Relaxed structures: I-43m Pd16S7(110) on Fddd TiSi2(111)

2 cells of Pd16S7(110) on 5 of TiSi2(111), with [1-1-1] along [2-1-1]; the film is strained by +3.0% and −3.8% in the plane and +0.5% along its normal. The learned potential PET-MAD placed the film on the substrate, for up to three pairs of terminations. DFT then relaxed up to 6 Å on each side of the interface, with the rest of the substrate held and the rest of the film rigid, and the same atoms of each slab alone.

The interface (64 Pd, 28 S, 80 Si and 40 Ti atoms), relaxed in r2SCAN+rVV10:
212
Lattice="5.956 4.729 0 -11.8704 9.4581 0 0 0 40.32" pbc="T T F"
Si -1.162 3.969 7.01
Si 3.594 3.969 7.01
Si -9.476 8.698 7.01
Si -4.719 8.698 7.01
Si 0.037 8.698 7.01
Si 0.135 2.034 7.589
Si -8.179 6.763 7.589
Si -3.422 6.763 7.589
Si 1.334 6.763 7.589
Si -6.979 11.492 7.589
Ti -3.495 4.309 7.933
Ti 1.262 4.31 7.933
Ti -7.052 9.039 7.933
Ti -2.296 9.039 7.933
Ti -5.852 13.768 7.933
Ti -5.877 6.267 8.733
Ti -1.121 6.267 8.733
Ti 3.636 6.267 8.733
Ti -9.434 10.996 8.733
Ti -4.678 10.996 8.733
Si -1.075 3.755 9.345
Si 3.681 3.755 9.345
Si -9.389 8.484 9.345
Si -4.632 8.484 9.345
Si 0.124 8.484 9.345
Si 0.089 0.939 10.075
Si -3.468 5.668 10.075
Si 1.288 5.668 10.075
Si -7.025 10.397 10.075
Si -2.269 10.397 10.075
Si -3.538 3.168 10.347
Si 1.218 3.168 10.347
Si -7.095 7.897 10.347
Si -2.339 7.897 10.347
Si -5.896 12.626 10.347
Si -5.939 5.143 11.321
Si -1.183 5.144 11.321
Si 3.573 5.144 11.321
Si -9.496 9.873 11.321
Si -4.74 9.873 11.321
Ti -1.125 2.582 11.631
Ti -4.682 7.311 11.631
Ti 0.074 7.311 11.631
Ti -8.239 12.04 11.631
Ti -3.483 12.04 11.631
Ti -3.515 4.511 12.538
Ti 1.241 4.511 12.538
Ti -7.072 9.24 12.538
Ti -2.316 9.24 12.538
Ti -5.873 13.969 12.538
Si 1.262 1.989 12.862
Si -7.052 6.718 12.862
Si -2.295 6.718 12.862
Si 2.461 6.718 12.862
Si -5.852 11.447 12.862
Si -1.116 3.903 13.791
Si 3.64 3.903 13.791
Si -9.43 8.632 13.791
Si -4.673 8.632 13.791
Si 0.083 8.632 13.791
Si -1.179 1.402 14.072
Si -4.736 6.131 14.072
Si 0.021 6.131 14.072
Si -8.293 10.86 14.072
Si -3.536 10.86 14.072
Si -3.557 3.315 15.001
Si 1.2 3.315 15.001
Si -7.114 8.044 15.001
Si -2.357 8.044 15.001
Si -5.914 12.773 15.001
Ti -2.337 5.522 15.325
Ti 2.42 5.522 15.325
Ti -10.65 10.251 15.325
Ti -5.894 10.251 15.325
Ti -1.137 10.251 15.325
Ti -3.537 12.157 16.241
Ti -1.181 2.725 16.251
Ti -4.719 7.444 16.276
Ti 0.028 7.432 16.264
Ti -8.282 12.164 16.265
Si 4.812 4.916 16.541
Si -4.688 4.92 16.596
Si 0.055 4.911 16.595
Si -8.241 9.612 16.559
Si -3.498 9.65 16.563
Si 1.251 2.145 17.527
Si -7.075 6.865 17.51
Si -2.326 6.856 17.53
Si 2.452 6.852 17.51
Si -5.871 11.568 17.512
Si -10.705 9.071 17.732
Si -1.193 9.064 17.746
Si 2.355 4.334 17.78
Si -2.386 4.369 17.83
Si -5.947 9.063 17.804
Si -1.182 1.549 18.564
Si -8.315 10.948 18.572
Si 0.015 6.205 18.719
Si -3.547 10.98 18.669
Si -4.762 6.262 18.777
Ti 4.725 3.758 19.063
Ti -3.552 8.487 19.085
Ti 1.193 8.455 19.06
Ti 0.045 3.713 19.239
Ti -8.287 8.444 19.213
Ti 2.422 5.611 19.916
Ti -10.68 10.391 19.861
Ti -1.214 10.385 19.853
Ti -2.447 5.727 20.041
Ti -5.834 10.339 19.952
Si -4.847 12.598 20.051
Si -2.388 3.128 20.163
Si -1.138 7.855 20.162
Si -5.851 7.809 20.411
Si 2.339 3.215 20.603
Si -1.192 1.002 20.926
Si -8.309 10.666 20.892
Si -5.049 4.995 21.201
Si 0.09 5.879 21.342
Si -3.377 11.076 21.296
Pd 1.805 7.462 21.841
Pd -2.475 8.938 21.811
Pd -9.692 8.697 21.936
Pd 0.44 2.33 22.026
Pd -1.473 4.274 22.059
Pd -6.957 9.26 22.112
Pd -6.869 6.557 22.348
S -3.343 5.954 22.433
Pd 1.905 4.624 22.542
S -6.193 13.016 22.731
Pd -8.129 11.832 23.05
Pd -4.546 7.788 23.16
Pd 4.5 5.448 23.256
Pd -5.237 4.684 23.475
S -9.965 10.572 23.646
S -2.464 2.718 23.731
S -1.196 8.191 23.678
S -5.459 9.754 23.767
Pd -3.453 10.812 23.828
Pd 0.19 6.394 23.995
Pd -0.44 3.595 24.487
Pd -8.661 8.821 24.451
Pd -2.548 5.688 24.704
S -7.459 6.911 24.848
Pd -5.416 12.743 24.834
S 1.498 4.679 24.976
Pd 0.356 1.164 25.337
Pd 3.755 3.928 25.336
Pd -2.771 8.34 25.299
Pd -3.865 3.412 25.382
Pd -6.84 10.579 25.353
Pd -5.168 6.436 25.475
Pd -1.702 10.336 26.832
Pd 1.291 3.242 26.907
Pd -1.569 3.263 26.946
S -5.24 4.423 26.909
S -1.892 5.483 26.874
S 4.611 5.732 26.874
Pd 1.867 5.946 26.913
Pd -0.581 7.297 26.852
S -4.374 8.136 26.942
Pd -6.951 8.295 26.902
Pd -4.472 10.378 26.89
S -8.162 11.563 26.941
Pd -9.419 9.696 26.98
S -4.713 12.589 26.964
Pd 3.744 3.99 28.355
Pd -5.169 6.354 28.355
Pd 0.287 1.27 28.472
Pd -3.868 3.408 28.497
Pd -2.67 8.363 28.472
Pd -6.825 10.502 28.497
S 1.287 4.694 28.907
S -7.626 7.058 28.907
Pd -2.523 5.695 29.064
Pd -5.48 12.788 29.064
Pd -0.677 3.653 29.559
Pd 0.063 6.56 29.567
Pd -8.851 8.925 29.567
Pd -3.634 10.747 29.559
S -2.599 2.561 30.145
S -1.133 8.441 30.12
S -5.556 9.655 30.145
S -10.046 10.805 30.12
Pd 4.535 5.399 30.547
Pd -4.378 7.764 30.547
Pd -5.144 4.776 30.555
Pd -8.101 11.869 30.555
Pd 2.076 4.46 31.134
Pd -6.837 6.824 31.134
S -3.247 5.882 31.23
S -6.204 12.975 31.23
Pd 0.533 2.324 31.765
Pd 1.752 7.083 31.785
Pd -7.162 9.447 31.785
Pd -2.424 9.418 31.765
Pd -0.455 5.135 31.859
Pd -9.368 7.5 31.859
Pd -2.925 4.354 32.947
Pd -5.882 11.447 32.947
Pd -2.236 7.056 32.951
Pd -11.149 9.421 32.951
Pd 4.157 6.042 33.116
Pd -4.756 8.407 33.116
Pd 0.177 9.112 33.121
Pd -8.736 11.476 33.121
S 2.807 4.244 33.295
S -6.106 6.608 33.295
S -0.818 3.365 33.362
S 0.077 6.843 33.385
S -8.836 9.207 33.385
S -3.775 10.458 33.362

The strained slab of I-43m Pd16S7(110) alone (64 Pd and 28 S atoms), relaxed in r2SCAN+rVV10:
92
Lattice="5.956 4.729 0 -11.8704 9.4581 0 0 0 25.6" pbc="T T F"
Pd -10.111 9.289 7.104
Pd -1.698 4.187 7.291
Pd 1.772 7.253 7.425
Pd -2.443 9.329 7.433
Pd -7.388 9.534 7.415
Pd 0.415 2.349 7.457
S -3.22 5.954 7.518
S -6.169 12.911 7.544
Pd 1.863 4.561 7.98
Pd -7.027 6.909 8.007
Pd -5.14 4.903 8.244
Pd 4.501 5.313 8.185
Pd -8.152 11.961 8.237
Pd -4.446 7.756 8.258
S -5.503 9.673 8.595
S -2.39 2.547 8.696
S -0.978 8.429 8.782
S -9.943 10.782 8.767
Pd -0.001 6.461 9.329
Pd -3.68 10.807 9.332
Pd -8.876 8.881 9.578
Pd -0.585 3.638 9.664
Pd -2.628 5.736 9.788
Pd -5.567 12.773 9.795
S 1.344 4.749 10.135
S -7.666 6.994 10.138
Pd -3.846 3.385 10.297
Pd -6.786 10.486 10.309
Pd 0.331 1.192 10.392
Pd -2.625 8.367 10.369
Pd 3.647 4.041 10.513
Pd -5.271 6.41 10.531
S -5.165 4.405 11.93
S -4.327 8.125 11.95
S -8.114 11.512 11.94
Pd 1.215 3.295 12.016
S -1.915 5.513 11.954
S 4.591 5.748 11.974
Pd 1.921 5.985 12.018
Pd -0.572 7.32 11.983
Pd -6.986 8.324 12.002
Pd -1.723 10.346 12.03
Pd -4.55 10.385 11.991
S -4.844 12.617 11.964
Pd -1.644 3.275 12.065
Pd -9.48 9.702 12.069
Pd 3.728 3.993 13.436
Pd -5.186 6.357 13.436
Pd 0.27 1.273 13.553
Pd -3.884 3.411 13.579
Pd -2.687 8.367 13.553
Pd -6.841 10.505 13.579
S 1.271 4.697 13.988
S -7.642 7.061 13.988
Pd -2.539 5.698 14.145
Pd -5.496 12.792 14.145
Pd -0.693 3.657 14.641
Pd 0.046 6.563 14.648
Pd -8.867 8.928 14.648
Pd -3.65 10.75 14.641
S -2.615 2.565 15.227
S -1.149 8.444 15.201
S -5.573 9.658 15.227
S -10.063 10.809 15.201
Pd -5.161 4.779 15.636
Pd 4.519 5.402 15.629
Pd -4.395 7.767 15.629
Pd -8.118 11.873 15.636
Pd 2.059 4.463 16.215
Pd -6.854 6.827 16.215
S -3.263 5.885 16.311
S -6.221 12.979 16.311
Pd 0.516 2.328 16.846
Pd -2.441 9.421 16.846
Pd -0.472 5.139 16.941
Pd 1.735 7.086 16.867
Pd -9.385 7.503 16.941
Pd -7.178 9.45 16.867
Pd -2.942 4.357 18.029
Pd -2.252 7.06 18.033
Pd -11.165 9.424 18.033
Pd -5.899 11.451 18.029
Pd 4.14 6.045 18.197
Pd -4.773 8.41 18.197
Pd 0.161 9.115 18.202
Pd -8.752 11.479 18.202
S -0.834 3.368 18.444
S 2.79 4.247 18.377
S -6.123 6.612 18.377
S -3.791 10.461 18.444
S 0.06 6.846 18.466
S -8.853 9.21 18.466

The interface (64 Pd, 28 S, 80 Si and 40 Ti atoms), relaxed in r2SCAN+rVV10:
212
Lattice="5.956 4.729 0 -11.8704 9.4581 0 0 0 40.32" pbc="T T F"
Si -1.162 3.969 6.971
Si 3.594 3.969 6.971
Si -9.476 8.698 6.971
Si -4.719 8.698 6.971
Si 0.037 8.698 6.971
Si 0.135 2.034 7.549
Si -8.179 6.763 7.549
Si -3.422 6.763 7.549
Si 1.334 6.763 7.549
Si -6.979 11.492 7.549
Ti -3.495 4.309 7.894
Ti 1.262 4.31 7.894
Ti -7.052 9.039 7.894
Ti -2.296 9.039 7.894
Ti -5.852 13.768 7.894
Ti -5.877 6.267 8.694
Ti -1.121 6.267 8.694
Ti 3.636 6.267 8.694
Ti -9.434 10.996 8.694
Ti -4.678 10.996 8.694
Si -1.075 3.755 9.306
Si 3.681 3.755 9.306
Si -9.389 8.484 9.306
Si -4.632 8.484 9.306
Si 0.124 8.484 9.306
Si 0.089 0.939 10.036
Si -3.468 5.668 10.036
Si 1.288 5.668 10.036
Si -7.025 10.397 10.036
Si -2.269 10.397 10.036
Si -3.538 3.168 10.308
Si 1.218 3.168 10.308
Si -7.095 7.897 10.308
Si -2.339 7.897 10.308
Si -5.896 12.626 10.308
Si -5.939 5.143 11.282
Si -1.183 5.144 11.282
Si 3.573 5.144 11.282
Si -9.496 9.873 11.282
Si -4.74 9.873 11.282
Ti -1.125 2.582 11.592
Ti -4.682 7.311 11.592
Ti 0.074 7.311 11.592
Ti -8.239 12.04 11.592
Ti -3.483 12.04 11.592
Ti -3.515 4.511 12.499
Ti 1.241 4.511 12.499
Ti -7.072 9.24 12.499
Ti -2.316 9.24 12.499
Ti -5.873 13.969 12.499
Si 1.262 1.989 12.823
Si -7.052 6.718 12.823
Si -2.295 6.718 12.823
Si 2.461 6.718 12.823
Si -5.852 11.447 12.823
Si -1.116 3.903 13.752
Si 3.64 3.903 13.752
Si -9.43 8.632 13.752
Si -4.673 8.632 13.752
Si 0.083 8.632 13.752
Si -1.179 1.402 14.033
Si -4.736 6.131 14.033
Si 0.021 6.131 14.033
Si -8.293 10.86 14.033
Si -3.536 10.86 14.033
Si -3.557 3.315 14.962
Si 1.2 3.315 14.962
Si -7.114 8.044 14.962
Si -2.357 8.044 14.962
Si -5.914 12.773 14.962
Ti -2.337 5.522 15.286
Ti 2.42 5.522 15.286
Ti -10.65 10.251 15.286
Ti -5.894 10.251 15.286
Ti -1.137 10.251 15.286
Ti -1.174 2.721 16.212
Ti -4.72 7.423 16.242
Ti 0.031 7.428 16.228
Ti -8.272 12.183 16.229
Ti -3.504 12.172 16.207
Si 0.052 4.9 16.486
Si 4.835 4.927 16.505
Si -3.498 9.64 16.502
Si -8.245 9.653 16.54
Si -4.701 4.903 16.562
Si -5.846 11.589 17.438
Si 1.279 2.145 17.492
Si -7.077 6.856 17.486
Si -2.33 6.873 17.47
Si 2.458 6.877 17.464
Si -2.401 4.387 17.733
Si -10.687 9.106 17.7
Si -5.968 9.086 17.693
Si -1.194 9.11 17.705
Si 2.386 4.371 17.756
Si -1.122 1.53 18.575
Si 0.071 6.195 18.553
Si -3.529 10.944 18.587
Si -4.751 6.2 18.718
Si -8.259 11 18.651
Ti -7.093 13.248 18.94
Ti -3.604 8.45 18.994
Ti -8.339 8.447 19.076
Ti 1.191 8.431 19.141
Ti 0.143 3.709 19.222
Ti 1.229 0.977 19.921
Si -1.268 7.804 19.892
Ti -5.797 10.31 19.853
Si -2.231 3.157 19.959
Ti -2.496 5.645 20.024
Ti 2.413 5.689 19.952
Ti -1.248 10.261 19.998
Si -4.866 12.656 19.956
Si -6.022 7.801 20.079
Si 2.631 3.143 20.301
Si -0.024 5.925 20.921
Si -8.07 10.159 20.993
Si 4.748 5.07 21.117
Si -3.541 11.004 21.056
Si -4.915 5.283 21.3
S -0.125 2.33 21.461
Pd -3.331 3.506 21.944
Pd -0.165 8.112 22.045
Pd -9.553 8.514 21.972
Pd 1.273 4.386 22.119
S -3.322 6.597 22.119
Pd -6.892 7.095 22.309
S -5.47 8.911 22.27
S 3.029 5.877 22.402
S -2.173 9.846 22.381
Pd -6.296 11.011 22.424
Pd -9.392 11.347 22.375
S -6.288 13.328 22.721
Pd -1.323 5.598 22.819
Pd -0.694 3.168 23.688
Pd -4.925 5.787 23.734
Pd -2.403 7.984 23.836
Pd -3.767 10.926 23.763
Pd 0.684 0.677 24.031
Pd 3.837 3.414 24.09
S -8.883 9.497 24.347
S 0.033 7.171 24.36
Pd -5.074 8.53 24.564
Pd 3.625 6.019 24.651
Pd -3.943 3.479 24.867
Pd 1.066 5.191 24.932
Pd -7.673 7.611 24.938
Pd -6.954 10.53 25.033
S -1.924 4.477 25.263
S -6.507 5.731 25.437
S -5.063 11.632 25.533
S 2.171 3.309 25.58
Pd -3.209 6.351 25.962
Pd -2.493 9.402 26.073
Pd -6.259 13.509 26.122
Pd 0.309 2.219 26.186
Pd -0.678 7.307 26.536
Pd -9.572 9.634 26.552
S -4.377 8.233 26.738
S 4.344 5.895 26.797
Pd -0.527 4.617 27.143
Pd -5.283 4.839 27.118
Pd -3.484 11.71 27.143
Pd -8.24 11.933 27.118
Pd 1.972 6.629 27.261
Pd -6.941 8.994 27.261
Pd -1.443 2.631 28.7
Pd 1.351 2.602 28.694
Pd 3.813 4.642 28.689
Pd -2.633 5.651 28.683
Pd -5.1 7.007 28.689
S -1.302 7.462 28.703
Pd -4.4 9.725 28.7
Pd -1.607 9.695 28.694
S -10.215 9.826 28.703
Pd -5.59 12.744 28.683
S -3.984 3.822 28.763
S 1.101 4.865 28.763
S -7.812 7.229 28.763
S -6.941 10.915 28.763
Pd 2.073 6.575 30.185
Pd -6.84 8.94 30.185
Pd -0.604 4.61 30.346
Pd -3.562 11.703 30.346
Pd -5.319 4.889 30.374
Pd -8.276 11.982 30.374
S -1.447 1.188 30.566
S -4.404 8.282 30.566
Pd -0.559 7.259 30.842
Pd -9.472 9.623 30.842
Pd -3.203 6.423 31.232
Pd -6.16 13.517 31.232
Pd 0.491 2.23 31.256
Pd -2.466 9.324 31.256
S -2.176 4.515 32.041
S -5.133 11.609 32.041
S 2.306 3.393 32.095
S -6.607 5.758 32.095
Pd -4.067 3.382 32.449
Pd -7.024 10.475 32.449
Pd 1.171 5.302 32.459
Pd -7.743 7.666 32.459
Pd 3.819 6.087 32.716
Pd -5.094 8.452 32.716
S -0.11 7.129 33.129
S -9.023 9.494 33.129
Pd 0.607 0.643 33.413
Pd -0.667 3.534 33.355
Pd 4.135 3.466 33.374
Pd -4.779 5.83 33.374
Pd -2.351 7.736 33.413
Pd -3.624 10.627 33.355

The strained slab of I-43m Pd16S7(110) alone (64 Pd and 28 S atoms), relaxed in r2SCAN+rVV10:
92
Lattice="5.956 4.729 0 -11.8704 9.4581 0 0 0 25.6" pbc="T T F"
S 0.547 2.523 7.234
S -3.326 6.187 7.189
S -2.412 9.618 7.234
S -6.28 13.281 7.19
S 2.788 6.421 7.295
S -6.126 8.786 7.294
Pd -3.28 3.928 7.446
Pd -6.238 11.022 7.446
Pd 1.59 4.525 7.457
Pd -7.323 6.89 7.457
Pd -0.284 8.683 7.624
Pd -9.195 11.048 7.622
Pd -1.026 5.944 7.657
Pd -9.935 8.308 7.654
Pd 0.212 0.772 8.747
Pd -2.75 7.867 8.743
Pd -0.785 3.567 8.841
Pd 3.958 3.572 8.835
Pd -4.957 5.936 8.835
Pd -3.744 10.661 8.841
S -0.042 7.151 9.331
S -8.957 9.516 9.331
Pd 3.584 6.199 9.455
Pd -5.332 8.563 9.454
Pd -4.061 3.503 9.991
Pd 1.131 5.267 10.004
Pd -7.784 7.631 10.003
Pd -7.02 10.596 9.991
S 2.353 3.41 10.473
S -2.103 4.526 10.495
S -6.561 5.774 10.473
S -5.061 11.619 10.496
Pd 0.432 2.301 11.029
Pd -3.293 6.415 11.042
Pd -2.526 9.393 11.029
Pd -6.25 13.509 11.043
Pd -0.738 7.325 11.5
Pd -9.652 9.689 11.499
S -1.531 1.23 11.645
S -4.49 8.323 11.644
Pd -0.545 4.638 12.127
Pd -5.302 4.861 12.102
Pd -3.503 11.732 12.127
Pd -8.259 11.955 12.102
Pd 1.953 6.651 12.245
Pd -6.96 9.015 12.245
Pd 1.332 2.623 13.679
Pd -1.462 2.653 13.684
S -4.003 3.843 13.747
Pd 3.794 4.664 13.673
S 1.082 4.886 13.747
Pd -2.652 5.673 13.667
Pd -5.119 7.028 13.673
S -7.831 7.251 13.747
S -1.321 7.483 13.687
Pd -4.419 9.746 13.684
Pd -1.625 9.717 13.679
S -10.234 9.848 13.687
S -6.96 10.937 13.747
Pd -5.609 12.766 13.667
Pd 2.054 6.597 15.17
Pd -6.859 8.961 15.17
Pd -0.623 4.631 15.33
Pd -3.581 11.725 15.33
Pd -5.338 4.91 15.358
Pd -8.295 12.004 15.358
S -1.466 1.21 15.55
S -4.423 8.303 15.55
Pd -0.577 7.281 15.826
Pd -9.491 9.645 15.826
Pd 0.472 2.252 16.24
Pd -3.222 6.445 16.216
Pd -2.485 9.345 16.24
Pd -6.179 13.539 16.216
S -2.195 4.537 17.025
S -5.152 11.63 17.025
S 2.287 3.415 17.079
S -6.626 5.779 17.079
Pd -4.086 3.403 17.433
Pd 1.152 5.323 17.443
Pd -7.762 7.688 17.443
Pd -7.043 10.497 17.433
Pd 3.8 6.109 17.7
Pd -5.113 8.473 17.7
S -0.129 7.151 18.113
S -9.042 9.515 18.113
Pd -0.686 3.555 18.339
Pd -3.643 10.649 18.339
Pd 0.588 0.664 18.397
Pd 4.116 3.488 18.359
Pd -4.798 5.852 18.359
Pd -2.369 7.758 18.397
